Relaxed structures from a DFT study of Al on Si's site in Si (Fd-3m)

They can include metastable forms and reference structures, such as a clean host or a free molecule. Learned potentials proposed many of the starting structures, and made any amorphous part.

A periodic cell (AlSi255, charge -1), relaxed in HSE06:
256
Lattice="-10.8781 10.8781 10.8781 10.8781 -10.8781 10.8781 10.8781 10.8781 -10.8781" pbc="T T T"
Si 10.872 10.873 -10.874
Si 10.872 8.158 -8.159
Si 8.169 10.89 -8.141
Si 9.507 6.8 -6.801
Si 12.233 9.518 -6.799
Si 6.832 9.552 -6.765
Si 6.798 14.954 -6.799
Si 10.873 5.443 -5.444
Si 8.17 8.176 -5.427
Si 13.595 8.159 -5.44
Si 5.456 10.89 -5.427
Si 5.439 16.315 -5.439
Si 4.083 4.065 -4.065
Si 9.516 4.081 -4.081
Si 14.957 4.087 -4.087
Si 6.796 6.801 -4.09
Si 12.236 6.798 -4.08
Si 9.532 9.513 -4.065
Si 6.793 12.252 -4.065
Si 4.078 14.956 -4.079
Si 5.436 2.708 -2.709
Si 10.875 2.721 -2.721
Si 16.314 2.73 -2.73
Si 8.154 5.443 -2.725
Si 13.596 5.44 -2.721
Si 5.439 8.159 -2.725
Si 10.889 8.161 -2.709
Si 2.723 10.874 -2.725
Si 8.16 10.88 -2.72
Si 5.44 13.609 -2.708
Si 2.72 16.316 -2.721
Si 4.079 1.352 -1.352
Si 9.517 1.36 -1.36
Si 14.961 1.373 -1.373
Si 20.394 1.358 -1.358
Si 1.359 4.079 -1.359
Si 6.798 4.08 -1.362
Si 12.237 4.08 -1.36
Si 17.676 4.077 -1.359
Si 4.079 6.799 -1.364
Si 9.517 6.799 -1.362
Si 1.36 9.518 -1.362
Si 6.798 9.518 -1.364
Si 4.079 12.237 -1.362
Si 1.36 14.957 -1.36
Si 5.438 -0.005 0.005
Si 10.878 0.002 -0.002
Si 16.299 0.011 -0.011
Si 2.718 2.718 0.001
Si 8.156 2.721 -0.001
Si 13.595 2.719 -0.002
Si 19.031 2.714 0.004
Si -0.003 5.438 0.001
Si 5.438 5.439 -0.002
Si 10.876 5.44 -0.001
Si 16.316 5.437 0.001
Si 2.719 8.157 -0.002
Si 8.158 8.159 -0.002
Si 0.001 10.877 -0.001
Si 5.439 10.877 -0.002
Si 2.72 13.596 -0.001
Si 2.716 19.036 0
Si 14.922 -1.326 1.326
Si 4.077 -1.362 1.362
Si 9.521 -1.36 1.36
Si 20.386 -1.362 1.361
Si 17.674 1.349 1.362
Si 1.357 1.359 1.359
Si 6.799 1.359 1.36
Si 12.222 1.374 1.364
Si -1.361 4.077 1.36
Si 4.079 4.08 1.359
Si 9.51 4.087 1.36
Si 14.957 4.076 1.36
Si 1.359 6.799 1.359
Si 6.796 6.801 1.358
Si 12.238 6.798 1.36
Si -1.361 9.519 1.36
Si 4.081 9.516 1.358
Si 9.518 9.518 1.359
Si 1.367 12.23 1.36
Si 6.798 12.238 1.359
Si -1.346 14.943 1.364
Si 4.078 14.958 1.36
Si 1.356 17.677 1.36
Si 5.438 -2.72 2.72
Si 10.883 -2.72 2.719
Al 16.316 -2.72 2.72
Si 2.716 -0.001 2.72
Si 8.16 -0.001 2.719
Si 13.585 0.012 2.702
Si 0.01 2.73 2.721
Si 5.438 2.719 2.719
Si 10.866 2.731 2.717
Si 16.316 2.714 2.72
Si -2.721 5.437 2.72
Si 2.724 5.444 2.719
Si 8.153 5.444 2.72
Si 13.597 5.437 2.719
Si -0.001 8.158 2.72
Si 5.438 8.158 2.72
Si 10.877 8.159 2.72
Si -2.72 10.88 2.719
Si 2.724 10.873 2.72
Si 8.153 10.873 2.719
Si 0.011 13.586 2.717
Si 5.439 13.597 2.72
Si 2.717 16.317 2.719
Si 4.077 -4.077 4.077
Si 9.521 -4.079 4.079
Si 14.923 -4.114 4.114
Si 6.8 -1.362 4.077
Si 12.247 -1.361 4.077
Si 14.958 1.349 4.077
Si -1.347 1.373 4.075
Si 4.078 1.359 4.079
Si 9.519 1.359 4.079
Si 1.366 4.086 4.079
Si 6.797 4.079 4.08
Si 12.237 4.078 4.079
Si -1.361 6.798 4.079
Si 4.081 6.801 4.081
Si 9.517 6.799 4.08
Si 1.36 9.517 4.08
Si 6.796 9.516 4.081
Si -1.36 12.239 4.079
Si 4.079 12.237 4.08
Si 9.51 12.23 4.079
Si 1.358 14.957 4.079
Si 5.439 -5.434 5.434
Si 10.878 -5.441 5.441
Si 8.16 -2.72 5.439
Si -0.002 0.001 5.441
Si 5.438 -0.005 5.434
Si 10.882 -0.004 5.435
Si -2.719 2.719 5.441
Si 2.72 2.721 5.44
Si 8.159 2.718 5.438
Si 13.601 2.714 5.435
Si 0.001 5.44 5.44
Si 5.439 5.439 5.441
Si 10.879 5.438 5.438
Si -2.725 8.158 5.434
Si 2.719 8.159 5.441
Si 8.157 8.158 5.441
Si -5.44 10.88 5.438
Si -0.002 10.879 5.438
Si 5.438 10.877 5.441
Si 10.876 10.877 5.44
Si -2.724 13.602 5.435
Si 2.718 13.599 5.438
Si 8.157 13.596 5.44
Si 16.299 -5.451 5.451
Si 13.585 -2.737 5.451
Si 9.517 -6.799 6.799
Si 6.799 -4.079 6.798
Si 12.223 -4.075 6.813
Si 4.078 -1.361 6.798
Si 9.519 -1.36 6.799
Si 14.959 -1.362 6.788
Si 1.36 1.36 6.799
Si 6.798 1.352 6.791
Si 12.239 1.358 6.797
Si -1.36 4.08 6.799
Si 4.078 4.079 6.8
Si 9.518 4.079 6.798
Si -4.081 6.798 6.798
Si 1.359 6.798 6.8
Si 6.798 6.799 6.802
Si 12.245 6.799 6.791
Si -6.799 9.519 6.798
Si -1.368 9.518 6.791
Si 4.079 9.518 6.802
Si 9.517 9.518 6.8
Si -4.08 12.24 6.798
Si 1.359 12.238 6.798
Si 6.798 12.237 6.801
Si 5.441 2.708 8.147
Si -0.012 8.16 8.148
Si 10.888 8.156 8.148
Si 10.875 -8.161 8.16
Si 8.157 -5.44 8.16
Si 13.595 -5.441 8.158
Si 5.438 -2.72 8.159
Si 10.867 -2.722 8.169
Si 2.72 0.001 8.16
Si 8.159 -0.001 8.157
Si 0.001 2.721 8.16
Si 10.879 2.718 8.157
Si -2.719 5.44 8.16
Si 2.723 5.443 8.163
Si 8.16 5.437 8.159
Si -5.44 8.158 8.159
Si 5.438 8.158 8.164
Si -8.16 10.877 8.16
Si -2.722 10.879 8.157
Si 2.717 10.88 8.159
Si 8.153 10.874 8.164
Si 4.079 -4.08 9.519
Si 9.51 -4.079 9.526
Si 1.367 -1.36 9.526
Si 6.798 -1.359 9.519
Si -1.36 1.36 9.519
Si 4.079 1.361 9.518
Si 9.518 1.359 9.518
Si -4.08 4.087 9.526
Si 1.361 4.081 9.52
Si 6.794 4.065 9.504
Si -6.8 6.799 9.519
Si -1.359 6.799 9.519
Si 4.08 6.8 9.529
Si 9.532 6.803 9.505
Si -4.079 9.518 9.519
Si 1.345 9.514 9.504
Si 6.796 9.516 9.529
Si 12.236 9.518 9.518
Si 2.724 -2.72 10.883
Si 8.153 -2.72 10.883
Si 0.001 0.001 10.879
Si 5.439 0.002 10.879
Si -2.719 2.721 10.88
Si 2.723 2.724 10.882
Si 8.16 2.72 10.876
Si -5.44 5.444 10.883
Si 0.004 5.444 10.882
Si 5.456 5.427 10.866
Si 10.877 5.437 10.876
Si 8.169 8.141 10.867
Si -2.718 8.159 10.879
Si 2.707 8.176 10.866
Si 6.796 -4.081 12.24
Si 4.081 -1.358 12.24
Si 1.36 1.361 12.238
Si 6.798 1.363 12.238
Si -1.359 4.08 12.238
Si 4.081 4.089 12.239
Si -4.078 6.801 12.24
Si 1.369 6.801 12.239
Si 6.832 6.765 12.204
Si 5.438 -2.72 13.598
Si 2.72 0.002 13.598
Si -0.011 2.709 13.6
Si 5.439 2.725 13.597
Si -2.718 5.44 13.598
Si 2.707 5.427 13.615
Si 8.17 5.427 13.58
Si 4.081 -4.081 14.955
Si 1.36 -1.359 14.957
Si 6.796 -1.358 14.955
Si 4.079 1.363 14.957
Si -4.079 4.08 14.957
Si 1.346 4.065 14.953
Si 6.797 4.089 14.955
Si 2.724 -2.719 16.312
Si 2.717 2.72 16.319
Si 1.359 1.359 17.677

A periodic cell (AlSi255, charge -1), relaxed in DD-r2SCAN (8.5% exact exchange):
256
Lattice="-10.8755 10.8755 10.8755 10.8755 -10.8755 10.8755 10.8755 10.8755 -10.8755" pbc="T T T"
Si 10.87 10.871 -10.871
Si 10.869 8.157 -8.156
Si 8.168 10.887 -8.139
Si 9.505 6.799 -6.799
Si 12.231 9.516 -6.797
Si 6.831 9.55 -6.763
Si 6.796 14.95 -6.797
Si 10.87 5.442 -5.442
Si 8.168 8.174 -5.426
Si 5.455 10.887 -5.426
Si 4.082 4.064 -4.064
Si 9.513 4.08 -4.08
Si 14.953 4.086 -4.085
Si 6.795 6.799 -4.088
Si 12.233 6.797 -4.078
Si 9.529 9.512 -4.064
Si 6.792 12.249 -4.064
Si 4.078 14.952 -4.078
Si 5.435 2.708 -2.708
Si 10.873 2.721 -2.721
Si 16.311 2.73 -2.729
Si 8.152 5.442 -2.723
Si 13.593 5.439 -2.72
Si 5.437 8.157 -2.724
Si 10.886 8.159 -2.708
Si 2.723 10.871 -2.723
Si 8.158 10.878 -2.719
Si 5.439 13.605 -2.708
Si 2.72 16.312 -2.72
Si 4.078 1.352 -1.352
Si 9.514 1.36 -1.36
Si 14.958 1.373 -1.373
Si 20.389 1.357 -1.357
Si 1.358 4.078 -1.358
Si 6.797 4.079 -1.361
Si 12.234 4.079 -1.36
Si 17.672 4.077 -1.359
Si 4.078 6.797 -1.363
Si 9.515 6.797 -1.361
Si 1.359 9.516 -1.361
Si 6.796 9.516 -1.363
Si 4.078 12.235 -1.361
Si 1.36 14.953 -1.36
Si 1.357 20.392 -1.359
Si 5.437 -0.005 0.005
Si 10.875 0.002 -0.002
Si 16.295 0.012 -0.011
Si 2.717 2.717 0.002
Si 8.155 2.721 -0.001
Si 13.592 2.718 -0.002
Si 19.027 2.714 0.005
Si -0.002 5.437 0.002
Si 5.436 5.438 -0.002
Si 10.873 5.439 -0.001
Si 16.312 5.436 0.001
Si 2.719 8.156 -0.002
Si 8.156 8.157 -0.002
Si 0.001 10.874 -0.001
Si 5.438 10.875 -0.002
Si 2.72 13.593 -0.001
Si 2.716 19.031 0.001
Si 14.919 -1.326 1.326
Si 4.076 -1.362 1.362
Si 9.519 -1.36 1.36
Si 20.381 -1.361 1.362
Si 17.67 1.349 1.362
Si 1.357 1.359 1.36
Si 6.797 1.359 1.36
Si 12.22 1.373 1.364
Si -1.36 4.077 1.36
Si 4.078 4.079 1.359
Si 9.508 4.086 1.36
Si 14.953 4.075 1.36
Si 1.359 6.798 1.359
Si 6.794 6.799 1.358
Si 12.235 6.796 1.36
Si -1.36 9.517 1.36
Si 4.08 9.514 1.358
Si 9.515 9.516 1.359
Si 1.366 12.228 1.36
Si 6.796 12.235 1.359
Si -1.346 14.94 1.364
Si 4.077 14.954 1.36
Si 1.355 17.673 1.36
Si 5.437 -2.719 2.719
Si 10.88 -2.719 2.719
Al 16.313 -2.719 2.719
Si 2.716 -0.001 2.72
Si 8.158 -0.001 2.718
Si 13.582 0.012 2.702
Si 0.01 2.73 2.721
Si 5.437 2.719 2.719
Si 10.864 2.73 2.717
Si 16.313 2.713 2.719
Si -2.72 5.436 2.72
Si 2.723 5.443 2.719
Si 8.151 5.443 2.719
Si 13.594 5.436 2.718
Si -0.001 8.157 2.719
Si 5.437 8.157 2.719
Si 10.875 8.157 2.719
Si -2.72 10.878 2.718
Si 2.723 10.871 2.719
Si 8.151 10.871 2.719
Si 0.01 13.584 2.717
Si 5.437 13.594 2.719
Si 2.716 16.314 2.718
Si 4.076 -4.076 4.076
Si 9.519 -4.078 4.078
Si 14.919 -4.112 4.113
Si 6.798 -1.362 4.076
Si 12.244 -1.361 4.077
Si 14.955 1.349 4.077
Si -1.346 1.373 4.074
Si 4.077 1.359 4.078
Si 9.517 1.359 4.079
Si 1.366 4.086 4.078
Si 6.796 4.079 4.079
Si 12.235 4.077 4.079
Si -1.36 6.796 4.078
Si 4.08 6.799 4.08
Si 9.515 6.798 4.079
Si 1.359 9.516 4.079
Si 6.794 9.514 4.08
Si -1.36 12.237 4.079
Si 4.078 12.235 4.079
Si 9.508 12.228 4.078
Si 1.357 14.954 4.079
Si 5.437 -5.433 5.433
Si 10.875 -5.44 5.44
Si 16.295 -5.449 5.45
Si 2.716 -2.718 5.438
Si 8.158 -2.72 5.438
Si 13.582 -2.736 5.45
Si -0.001 0.002 5.44
Si 5.437 -0.005 5.433
Si 10.88 -0.004 5.434
Si -2.717 2.718 5.44
Si 2.72 2.721 5.439
Si 8.157 2.717 5.437
Si 13.598 2.714 5.434
Si -5.438 5.436 5.438
Si 0.001 5.439 5.439
Si 5.438 5.438 5.44
Si 10.877 5.437 5.437
Si -2.724 8.157 5.433
Si 2.719 8.157 5.44
Si 8.156 8.156 5.44
Si -5.439 10.878 5.438
Si -0.002 10.876 5.437
Si 5.436 10.875 5.44
Si 10.873 10.874 5.439
Si -2.724 13.599 5.434
Si 2.717 13.596 5.437
Si 8.155 13.593 5.439
Si 9.514 -6.798 6.798
Si 6.797 -4.078 6.797
Si 12.22 -4.074 6.811
Si 4.077 -1.36 6.797
Si 9.517 -1.359 6.797
Si 14.955 -1.361 6.787
Si 1.36 1.36 6.798
Si 6.796 1.352 6.79
Si 12.236 1.357 6.795
Si -1.36 4.079 6.798
Si 4.078 4.079 6.799
Si 9.516 4.078 6.797
Si -4.079 6.796 6.797
Si 1.359 6.797 6.799
Si 6.796 6.797 6.801
Si 12.242 6.797 6.79
Si -6.797 9.517 6.797
Si -1.368 9.516 6.79
Si 4.078 9.516 6.801
Si 9.515 9.516 6.799
Si -4.079 12.237 6.797
Si 1.358 12.235 6.797
Si 6.797 12.235 6.799
Si 5.439 2.708 8.146
Si -0.011 8.159 8.146
Si 10.886 8.154 8.146
Si 10.873 -8.159 8.159
Si 8.155 -5.439 8.159
Si 13.592 -5.44 8.156
Si 5.437 -2.719 8.157
Si 10.864 -2.721 8.168
Si 2.72 0.001 8.159
Si 8.157 -0.001 8.155
Si 0.001 2.721 8.159
Si 10.877 2.717 8.155
Si -2.719 5.439 8.159
Si 2.723 5.442 8.162
Si 8.158 5.436 8.157
Si -5.438 8.157 8.157
Si 5.437 8.157 8.162
Si -8.158 10.874 8.159
Si -2.721 10.876 8.155
Si 2.716 10.878 8.157
Si 8.152 10.871 8.162
Si 4.078 -4.079 9.517
Si 9.508 -4.078 9.524
Si 1.366 -1.36 9.524
Si 6.796 -1.359 9.517
Si -1.36 1.36 9.517
Si 4.078 1.361 9.517
Si 9.516 1.358 9.516
Si -4.079 4.086 9.524
Si 1.361 4.08 9.518
Si 6.792 4.064 9.502
Si -6.799 6.798 9.517
Si -1.358 6.797 9.517
Si 4.079 6.799 9.526
Si 9.529 6.802 9.503
Si -4.078 9.516 9.517
Si 1.345 9.512 9.503
Si 6.795 9.514 9.526
Si 2.723 -2.719 10.881
Si 8.151 -2.719 10.881
Si 0.001 0.001 10.877
Si 5.438 0.002 10.876
Si -2.719 2.721 10.877
Si 2.723 2.724 10.88
Si 8.158 2.719 10.874
Si -5.439 5.443 10.881
Si 0.004 5.442 10.88
Si 5.455 5.426 10.864
Si 10.874 5.436 10.874
Si 8.168 8.139 10.864
Si -2.717 8.157 10.876
Si 2.707 8.174 10.864
Si 6.794 -4.08 12.237
Si 4.08 -1.358 12.237
Si 1.359 1.361 12.235
Si 6.796 1.363 12.235
Si -1.358 4.079 12.235
Si 4.08 4.088 12.237
Si -4.077 6.799 12.237
Si 1.369 6.799 12.237
Si 6.831 6.763 12.201
Si 5.437 -2.719 13.595
Si 2.719 0.002 13.596
Si -0.011 2.708 13.597
Si 5.437 2.724 13.595
Si -2.717 5.438 13.596
Si 2.707 5.426 13.612
Si 8.168 5.426 13.577
Si 1.345 4.064 14.95
Si 4.08 -4.08 14.952
Si 1.359 -1.359 14.954
Si 6.794 -1.358 14.952
Si 4.078 1.363 14.954
Si -4.078 4.079 14.954
Si 6.795 4.088 14.952
Si 2.723 -2.719 16.309
Si 2.716 2.719 16.316
Si 1.358 1.358 17.673

A periodic cell (AlSi255, charge -1), relaxed in r2SCAN:
256
Lattice="-10.8885 10.8885 10.8885 10.8885 -10.8885 10.8885 10.8885 10.8885 -10.8885" pbc="T T T"
Si 10.883 10.884 -10.884
Si 10.882 8.166 -8.166
Si 8.177 10.9 -8.149
Si 9.517 6.807 -6.807
Si 12.245 9.527 -6.805
Si 6.838 9.561 -6.771
Si 6.805 14.968 -6.805
Si 10.883 5.449 -5.448
Si 8.177 8.184 -5.432
Si 5.461 10.9 -5.432
Si 4.087 4.069 -4.069
Si 9.525 4.085 -4.085
Si 14.971 4.091 -4.09
Si 6.803 6.807 -4.093
Si 12.247 6.805 -4.083
Si 9.541 9.523 -4.069
Si 6.8 12.263 -4.069
Si 4.083 14.97 -4.083
Si 5.441 2.711 -2.711
Si 10.886 2.724 -2.724
Si 16.33 2.733 -2.733
Si 8.161 5.449 -2.727
Si 13.609 5.446 -2.724
Si 5.444 8.166 -2.727
Si 10.899 8.168 -2.711
Si 2.726 10.884 -2.727
Si 8.168 10.891 -2.722
Si 5.446 13.621 -2.711
Si 2.723 16.332 -2.724
Si 4.083 1.354 -1.353
Si 9.526 1.361 -1.361
Si 14.976 1.375 -1.375
Si 20.413 1.359 -1.359
Si 1.36 4.083 -1.36
Si 6.805 4.083 -1.362
Si 12.248 4.084 -1.361
Si 17.693 4.081 -1.36
Si 4.083 6.805 -1.364
Si 9.526 6.805 -1.362
Si 1.361 9.527 -1.362
Si 6.805 9.527 -1.364
Si 4.083 12.249 -1.362
Si 1.361 14.971 -1.361
Si 1.359 20.416 -1.36
Si 5.444 -0.005 0.005
Si 10.888 0.002 -0.002
Si 16.315 0.011 -0.011
Si 2.721 2.72 0.002
Si 8.164 2.724 -0.001
Si 13.608 2.722 -0.002
Si 19.05 2.717 0.005
Si -0.002 5.443 0.002
Si 5.443 5.445 -0.002
Si 10.886 5.446 -0.001
Si 16.331 5.442 0.001
Si 2.722 8.166 -0.002
Si 8.165 8.167 -0.002
Si 0.001 10.887 -0.001
Si 5.444 10.888 -0.002
Si 2.723 13.609 -0.001
Si 2.719 19.054 0.001
Si 14.937 -1.327 1.328
Si 4.081 -1.363 1.364
Si 9.53 -1.361 1.361
Si 20.405 -1.363 1.363
Si 1.359 1.361 1.361
Si 6.805 1.361 1.362
Si 12.235 1.375 1.366
Si 17.691 1.351 1.363
Si -1.362 4.081 1.361
Si 4.083 4.084 1.361
Si 9.519 4.091 1.362
Si 14.971 4.08 1.361
Si 1.361 6.806 1.361
Si 6.802 6.807 1.36
Si 12.249 6.805 1.362
Si -1.362 9.528 1.362
Si 4.085 9.525 1.36
Si 9.526 9.527 1.361
Si 1.368 12.242 1.362
Si 6.804 12.249 1.361
Si -1.348 14.958 1.366
Si 4.082 14.972 1.362
Si 1.357 17.694 1.361
Si 5.444 -2.722 2.722
Si 10.893 -2.722 2.722
Al 16.332 -2.722 2.722
Si 2.719 -0.001 2.723
Si 8.168 -0.001 2.722
Si 13.598 0.012 2.705
Si 0.01 2.733 2.725
Si 5.444 2.722 2.722
Si 10.877 2.733 2.72
Si 16.332 2.717 2.722
Si -2.723 5.442 2.723
Si 2.726 5.449 2.722
Si 8.161 5.449 2.722
Si 13.61 5.442 2.722
Si -0.001 8.166 2.722
Si 5.444 8.166 2.722
Si 10.888 8.166 2.722
Si -2.723 10.891 2.722
Si 2.726 10.884 2.722
Si 8.161 10.884 2.722
Si 0.01 13.6 2.72
Si 5.444 13.611 2.722
Si 2.719 16.333 2.722
Si 4.081 -4.081 4.081
Si 9.53 -4.083 4.083
Si 14.937 -4.117 4.117
Si 6.806 -1.363 4.081
Si 12.259 -1.363 4.082
Si -1.348 1.375 4.079
Si 4.082 1.361 4.083
Si 9.528 1.361 4.083
Si 14.973 1.351 4.082
Si 1.368 4.091 4.083
Si 6.804 4.084 4.084
Si 12.249 4.081 4.083
Si -1.362 6.805 4.083
Si 4.085 6.807 4.085
Si 9.526 6.806 4.084
Si 1.361 9.527 4.084
Si 6.802 9.525 4.085
Si 4.083 12.249 4.084
Si 9.519 12.242 4.083
Si -1.362 12.251 4.083
Si 1.359 14.972 4.083
Si 5.444 -5.439 5.44
Si 10.888 -5.446 5.447
Si 2.719 -2.721 5.444
Si 8.168 -2.723 5.444
Si -0.001 0.002 5.447
Si 5.444 -0.005 5.44
Si 10.893 -0.004 5.44
Si -2.721 2.722 5.447
Si 2.723 2.724 5.445
Si 8.167 2.72 5.443
Si 13.614 2.717 5.44
Si -5.444 5.442 5.444
Si 0.001 5.446 5.445
Si 5.444 5.445 5.447
Si 10.89 5.443 5.443
Si -2.728 8.166 5.44
Si 2.722 8.167 5.447
Si 8.165 8.166 5.447
Si -5.446 10.891 5.444
Si -0.002 10.889 5.443
Si 5.443 10.888 5.447
Si 10.886 10.887 5.445
Si -2.727 13.615 5.44
Si 2.721 13.612 5.443
Si 8.164 13.609 5.445
Si 16.315 -5.456 5.456
Si 13.598 -2.74 5.456
Si 9.526 -6.806 6.806
Si 6.805 -4.083 6.805
Si 12.235 -4.079 6.819
Si 4.082 -1.362 6.805
Si 9.528 -1.361 6.805
Si 14.973 -1.363 6.795
Si 1.361 1.361 6.806
Si 6.804 1.354 6.798
Si 12.251 1.359 6.803
Si -1.361 4.084 6.806
Si 4.083 4.083 6.807
Si 9.527 4.083 6.805
Si -4.084 6.805 6.805
Si 1.361 6.805 6.807
Si 6.805 6.805 6.809
Si 12.256 6.806 6.798
Si -6.805 9.528 6.805
Si -1.369 9.527 6.798
Si 4.083 9.527 6.809
Si 9.526 9.527 6.807
Si 1.36 12.25 6.805
Si 6.805 12.249 6.807
Si -4.084 12.251 6.805
Si 10.886 -8.168 8.169
Si 8.164 -5.445 8.168
Si 13.608 -5.446 8.166
Si 5.444 -2.722 8.167
Si 10.877 -2.724 8.177
Si 2.723 0.001 8.168
Si 8.167 -0.001 8.165
Si 0.001 2.724 8.169
Si 5.446 2.711 8.156
Si 10.89 2.72 8.165
Si -2.722 5.446 8.168
Si 2.726 5.449 8.172
Si 8.168 5.442 8.167
Si -5.445 8.166 8.167
Si -0.011 8.169 8.156
Si 5.444 8.166 8.172
Si 10.899 8.164 8.156
Si -8.168 10.887 8.168
Si -2.724 10.889 8.165
Si 2.719 10.891 8.167
Si 8.161 10.884 8.172
Si 4.083 -4.084 9.528
Si 9.519 -4.083 9.535
Si 1.368 -1.361 9.535
Si 6.804 -1.36 9.528
Si -1.361 1.361 9.529
Si 4.083 1.363 9.528
Si 9.527 1.36 9.527
Si -4.084 4.091 9.535
Si 1.362 4.085 9.53
Si 6.8 4.069 9.514
Si -6.807 6.806 9.528
Si -1.36 6.805 9.528
Si 4.084 6.807 9.538
Si 9.541 6.81 9.514
Si -4.083 9.527 9.528
Si 1.347 9.523 9.514
Si 6.803 9.526 9.538
Si 2.726 -2.722 10.894
Si 8.161 -2.722 10.894
Si 0.001 0.001 10.89
Si 5.444 0.002 10.889
Si -2.722 2.724 10.89
Si 2.726 2.727 10.893
Si 8.168 2.723 10.887
Si -5.445 5.449 10.894
Si 0.004 5.449 10.893
Si 5.461 5.433 10.877
Si 10.887 5.442 10.887
Si 8.177 8.149 10.877
Si -2.721 8.167 10.889
Si 2.71 8.184 10.877
Si 1.361 1.363 12.25
Si 6.805 1.365 12.25
Si -1.36 4.083 12.25
Si 6.838 6.772 12.216
Si 6.802 -4.085 12.252
Si 4.085 -1.36 12.252
Si 4.084 4.093 12.252
Si -4.082 6.807 12.252
Si 1.371 6.807 12.252
Si 5.444 -2.722 13.611
Si 2.722 0.002 13.612
Si -0.011 2.711 13.613
Si 5.444 2.728 13.611
Si -2.721 5.445 13.612
Si 2.71 5.433 13.628
Si 8.177 5.433 13.593
Si 4.085 -4.085 14.97
Si 1.361 -1.36 14.971
Si 6.802 -1.36 14.97
Si 4.083 1.365 14.972
Si -4.083 4.084 14.971
Si 1.347 4.069 14.967
Si 6.803 4.093 14.97
Si 2.726 -2.722 16.328
Si 2.719 2.723 16.335
Si 1.36 1.36 17.695
